Relaxed structures: P6/mmm LaCu2(0001) on Fm-3m CeO2(111)

3 cells of LaCu2(0001) on 4 of CeO2(111), with [01-10] along [10-1]; the film is strained by +3.4% and +3.4% in the plane and −4.9% along its normal. The learned potential PET-MAD placed the film on the substrate, for up to three pairs of terminations. DFT then relaxed up to 6 Å on each side of the interface, with the rest of the substrate held and the rest of the film rigid, and the same atoms of each slab alone.

The interface (24 Ce, 18 Cu, 9 La and 48 O atoms), relaxed in r2SCAN+rVV10:
99
Lattice="7.6681 0 0 -3.8341 6.6408 0 0 0 43.2" pbc="T T F"
O 0.004 0.002 7.457
O 3.838 0.002 7.457
O -1.913 3.322 7.457
O 1.921 3.322 7.457
Ce 1.919 1.106 8.212
Ce 5.753 1.106 8.212
Ce 0.002 4.427 8.212
Ce 3.836 4.427 8.212
O 0.002 2.215 9.011
O 3.836 2.215 9.011
O -1.915 5.535 9.011
O 1.919 5.535 9.011
O 1.918 1.107 10.532
O 5.752 1.107 10.532
O 0.001 4.428 10.532
O 3.835 4.428 10.532
Ce -0.002 2.216 11.328
Ce 3.832 2.216 11.328
Ce -1.919 5.536 11.328
Ce 1.915 5.536 11.328
O 0 0 12.102
O 3.834 0 12.102
O -1.917 3.32 12.102
O 1.917 3.32 12.102
O 0 2.214 13.665
O 3.834 2.214 13.665
O -1.917 5.534 13.665
O 1.917 5.534 13.665
Ce 0 0 14.447
Ce 3.834 0 14.447
Ce -1.917 3.32 14.447
Ce 1.917 3.32 14.447
O 1.917 1.107 15.23
O 5.751 1.107 15.23
O 0 4.427 15.23
O 3.834 4.427 15.23
O 0 0 16.795
O 3.834 0 16.795
O -1.917 3.32 16.795
O 1.917 3.32 16.795
Ce 1.917 1.107 17.578
Ce 5.751 1.107 17.578
Ce 0 4.427 17.578
Ce 3.834 4.427 17.578
O 0 2.214 18.36
O 3.834 2.214 18.36
O -1.917 5.534 18.36
O 1.917 5.534 18.36
O 5.752 1.104 19.946
O 1.918 1.1 19.96
O 0.003 4.433 19.976
O 3.832 4.434 19.975
Ce -0.011 2.211 20.669
Ce 3.846 2.211 20.669
Ce -1.916 5.543 20.698
Ce 1.918 5.538 20.689
O 3.862 0.031 21.602
O 7.643 0.03 21.602
O 1.918 3.283 21.585
O 5.751 3.302 21.585
O -1.914 5.504 23.155
O -0.012 2.297 23.267
O 3.847 2.297 23.27
O 1.919 5.457 23.263
Ce 1.917 3.236 23.747
Ce 3.866 0.027 23.833
Ce 7.642 0.027 23.834
Ce -1.917 3.391 23.803
O 1.917 0.923 24.974
O 5.756 1.137 25.014
O -0.079 4.806 25.419
O 3.925 4.8 25.413
La -1.905 6.02 26.748
La 1.929 4.505 26.834
La 5.761 1.824 27.145
Cu 0.697 1.951 28.684
Cu 3.162 1.951 28.688
Cu 0.609 6.38 28.802
Cu 3.25 6.38 28.797
Cu -0.599 4.136 28.878
Cu 4.455 4.136 28.878
La 1.931 4.171 30.614
La -1.904 6.402 30.6
La 5.767 1.957 30.654
Cu 0.657 1.961 32.397
Cu 3.211 1.962 32.399
Cu -0.623 4.176 32.399
Cu 4.491 4.175 32.397
Cu 0.657 6.388 32.397
Cu 3.211 6.389 32.399
La 5.775 1.963 34.236
La 1.94 4.177 34.236
La -1.894 6.39 34.236
Cu 0.663 1.968 35.847
Cu 3.218 1.966 35.848
Cu -0.616 4.18 35.848
Cu 4.498 4.182 35.847
Cu 0.664 6.396 35.847
Cu 3.218 6.394 35.848

The strained slab of P6/mmm LaCu2(0001) alone (18 Cu and 9 La atoms), relaxed in r2SCAN+rVV10:
27
Lattice="7.6681 0 0 -3.8341 6.6408 0 0 0 22.4" pbc="T T F"
La 5.777 1.98 6.809
La 1.943 4.194 6.809
La -1.891 6.407 6.809
Cu 0.664 1.983 8.383
Cu 3.22 1.983 8.383
Cu -0.614 4.197 8.383
Cu 4.498 4.197 8.383
Cu 0.664 6.41 8.383
Cu 3.22 6.41 8.383
La 5.774 1.989 10.26
La 1.94 4.203 10.26
La -1.894 6.416 10.261
Cu 0.666 1.993 12.067
Cu 3.22 1.994 12.07
Cu -0.614 4.208 12.07
Cu 4.5 4.207 12.067
Cu 0.666 6.42 12.067
Cu 3.22 6.421 12.07
La 5.784 1.995 13.906
La 1.95 4.209 13.906
La -1.884 6.422 13.906
Cu 0.673 2 15.517
Cu 3.227 1.999 15.518
Cu -0.607 4.212 15.518
Cu 4.507 4.214 15.517
Cu 0.673 6.428 15.517
Cu 3.227 6.426 15.518

The interface (24 Ce, 18 Cu, 9 La and 48 O atoms), relaxed in r2SCAN+rVV10:
99
Lattice="7.6681 0 0 -3.8341 6.6408 0 0 0 40.96" pbc="T T F"
O 0.004 0.002 6.601
O 3.838 0.002 6.601
O -1.913 3.322 6.601
O 1.921 3.322 6.601
Ce 1.919 1.106 7.355
Ce 5.753 1.106 7.355
Ce 0.002 4.427 7.355
Ce 3.836 4.427 7.355
O 0.002 2.215 8.154
O 3.836 2.215 8.154
O -1.915 5.535 8.154
O 1.919 5.535 8.154
O 1.918 1.107 9.675
O 5.752 1.107 9.675
O 0.001 4.428 9.675
O 3.835 4.428 9.675
Ce -0.002 2.216 10.471
Ce 3.832 2.216 10.471
Ce -1.919 5.536 10.471
Ce 1.915 5.536 10.471
O 0 0 11.245
O 3.834 0 11.245
O -1.917 3.32 11.245
O 1.917 3.32 11.245
O 0 2.214 12.808
O 3.834 2.214 12.808
O -1.917 5.534 12.808
O 1.917 5.534 12.808
Ce 0 0 13.59
Ce 3.834 0 13.59
Ce -1.917 3.32 13.59
Ce 1.917 3.32 13.59
O 1.917 1.107 14.373
O 5.751 1.107 14.373
O 0 4.427 14.373
O 3.834 4.427 14.373
O 0 0 15.938
O 3.834 0 15.938
O -1.917 3.32 15.938
O 1.917 3.32 15.938
Ce 1.917 1.107 16.721
Ce 5.751 1.107 16.721
Ce 0 4.427 16.721
Ce 3.834 4.427 16.721
O 0 2.214 17.503
O 3.834 2.214 17.503
O -1.917 5.534 17.503
O 1.917 5.534 17.503
O 1.918 1.106 19.088
O 5.752 1.102 19.087
O 0.004 4.429 19.087
O 3.832 4.429 19.086
Ce -0.005 2.217 19.843
Ce 3.841 2.216 19.843
Ce -1.917 5.526 19.843
Ce 1.918 5.533 19.833
O 0.005 0.001 20.682
O 3.831 0.001 20.683
O -1.916 3.319 20.672
O 1.919 3.315 20.681
O -0.03 2.225 22.244
O 3.863 2.235 22.245
O -1.909 5.497 22.246
O 1.918 5.531 22.227
Ce 7.656 0.015 22.936
Ce 1.941 3.322 22.936
Ce -0.006 6.618 22.936
Ce -1.914 3.318 22.998
O 1.92 1.105 23.746
O 5.711 1.085 23.933
O 0.045 4.395 23.945
O 3.837 4.476 23.945
Cu 1.92 1.086 25.631
Cu 4.828 1.236 25.674
Cu 0.359 3.503 25.671
Cu 4.462 5.167 25.675
Cu 1.937 5.505 25.78
Cu -1.901 3.306 26.669
La -0.435 0.913 27.477
La 2.969 3.212 27.47
La -0.563 5.764 27.465
Cu -1.897 3.295 29.193
Cu 4.531 1.117 29.372
Cu 0.603 3.307 29.369
Cu 4.504 5.448 29.361
Cu 1.937 5.507 29.395
Cu 1.937 1.081 29.461
La -0.62 1.078 31.163
La 3.214 3.292 31.163
La -0.62 5.505 31.163
Cu 1.949 1.081 33.017
Cu 4.504 1.083 33.021
Cu -1.885 3.295 33.017
Cu 0.67 3.297 33.021
Cu -3.164 5.511 33.021
Cu 1.949 5.508 33.017
La -0.607 1.083 34.576
La 3.227 3.296 34.576
La -0.607 5.51 34.576

The strained slab of P6/mmm LaCu2(0001) alone (18 Cu and 9 La atoms), relaxed in r2SCAN+rVV10:
27
Lattice="7.6681 0 0 -3.8341 6.6408 0 0 0 22.4" pbc="T T F"
Cu 1.947 1.075 6.828
Cu 4.504 1.077 6.832
Cu -1.888 3.287 6.827
Cu 0.67 3.291 6.83
Cu -3.165 5.505 6.826
Cu 1.945 5.501 6.834
La -0.608 1.075 8.443
La 3.227 3.289 8.443
La -0.613 5.501 8.443
Cu 1.951 1.073 10.312
Cu 4.503 1.067 10.31
Cu -1.884 3.286 10.313
Cu 0.669 3.281 10.311
Cu -3.165 5.495 10.313
Cu 1.95 5.5 10.308
La -0.607 1.064 12.116
La 3.227 3.278 12.116
La -0.607 5.492 12.116
Cu 1.961 1.067 13.97
Cu 4.517 1.07 13.974
Cu -1.873 3.281 13.97
Cu 0.683 3.283 13.974
Cu -3.151 5.497 13.974
Cu 1.961 5.495 13.97
La -0.595 1.069 15.529
La 3.239 3.283 15.529
La -0.595 5.496 15.529
